Relaxed structures from a DFT study of the reaction Hf-N-H* + AlCl3 → Hf-N-AlCl2* + HCl (next cycle's ligand exchange; following N-H* + HfCl4 → N-HfCl3* + HCl and then N-HfCl3* + NH3 → N-HfCl2(NH2)* + HCl and then N-HfCl2(NH2)* + NH3 → N-HfCl(NH2)2* + HCl and then N-HfCl(NH2)2* + NH3 → N-Hf(NH2)3* + HCl; the grafted Hf is bonded to one N and two NH2 of the surface) on β-Si3N4(0001) with 6.0 NH2 and 6.0 NH per nm²

They can include metastable forms and reference structures, such as a clean host or a free molecule. Learned potentials proposed many of the starting structures, and made any amorphous part.

A slab (AlCl2H49HfN72Si45), relaxed in r2SCAN+rVV10 with the first 60 atoms held:
170
Lattice="13.1581 0 0 -6.5791 11.3953 0 0 0 27.5" pbc="T T F"
H 10.907 0.976 6
H 6.859 1.361 6
H 1.971 1.461 6
H 4.328 4.775 6
H 0.28 5.159 6
H 8.55 5.26 6
H -2.251 8.573 6
H 6.859 8.958 6
H 1.971 9.058 6
H 4.546 1.866 6.36
H -0.657 2.727 6.36
H 9.268 3.005 6.359
H -2.033 5.664 6.36
H 5.922 6.525 6.36
H 2.69 6.803 6.359
H 4.546 9.463 6.36
H -0.657 10.323 6.36
H -3.89 10.602 6.359
N 8.772 0 7.197
Si 10.487 0.212 7.197
Si 7.731 1.378 7.197
Si 1.52 2.207 7.197
N -0.203 2.392 7.197
N 4.609 2.426 7.197
N 8.752 2.779 7.197
N 2.193 3.798 7.197
Si 3.908 4.011 7.197
Si 1.152 5.177 7.197
Si 8.099 6.006 7.197
N -1.97 6.225 7.197
N 6.376 6.19 7.197
N 2.173 6.577 7.197
N -4.386 7.597 7.197
Si -2.672 7.809 7.197
Si 7.731 8.975 7.197
Si 1.52 9.804 7.197
N -0.203 9.989 7.197
N 4.609 10.023 7.197
N -4.406 10.375 7.197
N 4.386 0 8.649
N 10.985 1.02 8.649
N 1.97 1.372 8.649
N 6.782 1.406 8.649
Si 5.059 1.591 8.649
Si -1.152 2.42 8.649
Si 9.251 3.586 8.649
N -2.193 3.798 8.649
N 4.406 4.818 8.649
N 0.203 5.205 8.649
N 8.549 5.171 8.649
Si -1.52 5.39 8.649
Si 5.427 6.218 8.649
Si 2.672 7.384 8.649
N 4.386 7.597 8.649
N -2.173 8.617 8.649
N 1.97 8.969 8.649
N 6.782 9.003 8.649
Si 5.059 9.188 8.649
Si -1.152 10.017 8.649
Si -3.908 11.183 8.649
Si 10.491 0.196 10.1
Si 7.736 1.387 10.093
Si 1.503 2.208 10.104
N -0.223 2.392 10.096
N 4.613 2.42 10.088
N 8.752 2.793 10.096
N 2.191 3.799 10.131
Si 3.912 4.003 10.102
Si 1.158 5.188 10.102
Si 8.09 6.006 10.105
N -1.963 6.211 10.094
N 6.364 6.19 10.096
N 2.188 6.584 10.095
N -4.379 7.597 10.132
Si -2.659 7.804 10.104
Si 7.741 8.985 10.103
Si 1.501 9.804 10.094
N -0.221 9.995 10.1
N 4.622 10.007 10.099
N -4.403 10.39 10.099
N 2.191 11.393 10.12
N 6.78 1.415 11.536
Si 5.062 1.587 11.543
Si -1.51 5.368 11.546
N 1.972 8.967 11.538
N 4.372 0.012 11.623
N 10.983 0.992 11.556
N 1.941 1.381 11.564
Si -1.177 2.399 11.553
Si 9.227 3.594 11.566
N 10.949 3.787 11.647
N 4.417 4.798 11.56
N 0.212 5.219 11.556
N 8.531 5.177 11.564
Si 5.428 6.203 11.562
Si 2.677 7.395 11.554
N -2.157 8.612 11.559
N 6.811 9.014 11.564
Si 5.09 9.178 11.556
Si -1.148 10.033 11.591
Si -3.915 11.205 11.557
N 4.396 7.591 11.656
N -0.183 2.413 12.937
N 4.546 2.441 12.937
N 8.718 2.708 12.946
N -2.021 6.226 12.93
N 6.436 6.228 12.945
N 2.174 6.531 12.949
N 4.581 10.05 12.937
Si 10.475 0.218 13.023
Si 7.714 1.319 12.981
Si 1.508 2.22 13.018
Si 3.893 4.023 13.02
Si 1.139 5.162 13.02
Si 8.13 6.019 13.029
Si -2.66 7.808 12.992
Si 7.737 8.972 13.036
Si 1.478 9.814 12.961
N -0.182 10.073 12.965
N -4.388 10.334 12.952
N 2.198 11.371 13.13
N 2.188 3.802 13.171
N -4.361 7.613 13.181
H 4.089 1.805 13.59
H 9.477 2.653 13.626
H -0.534 3.066 13.635
H -2.499 5.602 13.584
H 2.944 6.445 13.614
H 6.089 6.896 13.633
H 4.386 9.422 13.707
H -3.757 10.484 13.737
N 6.696 1.237 14.409
H 5.957 1.933 14.402
N 4.332 4.929 14.422
N 0.145 5.07 14.425
N 8.712 5.202 14.433
H 1.578 7.99 14.424
N 6.741 8.91 14.442
N 10.853 1.097 14.453
N 2.015 1.421 14.465
H -0.627 5.707 14.534
N -1.986 8.498 14.492
N 1.628 9.002 14.516
H 8.398 4.257 14.597
H 5.312 5.135 14.555
H 6.176 9.731 14.613
H 1.631 0.506 14.659
H 11.811 1.303 14.686
H -1.36 7.771 14.832
H 2.404 9.251 15.116
Hf -0.523 10.389 15.083
H 7.28 1.345 15.238
H -2.739 8.549 15.181
H 10.302 0.847 15.265
H 1.94 2.006 15.288
H 3.914 4.601 15.282
H 0.608 4.867 15.299
H 8.686 5.753 15.281
H 7.278 8.703 15.279
H 3.793 0.637 15.394
N -2.217 11.261 15.719
N 1.003 11.055 16.438
H 1.619 10.382 16.881
N -1.057 9.185 17.031
H -1.329 8.208 17.077
Cl -4.252 8.96 17.103
H 7.289 0.284 17.186
Al -2.553 10.345 17.248
H -0.322 9.314 17.714
Cl 3.957 0.026 19.08
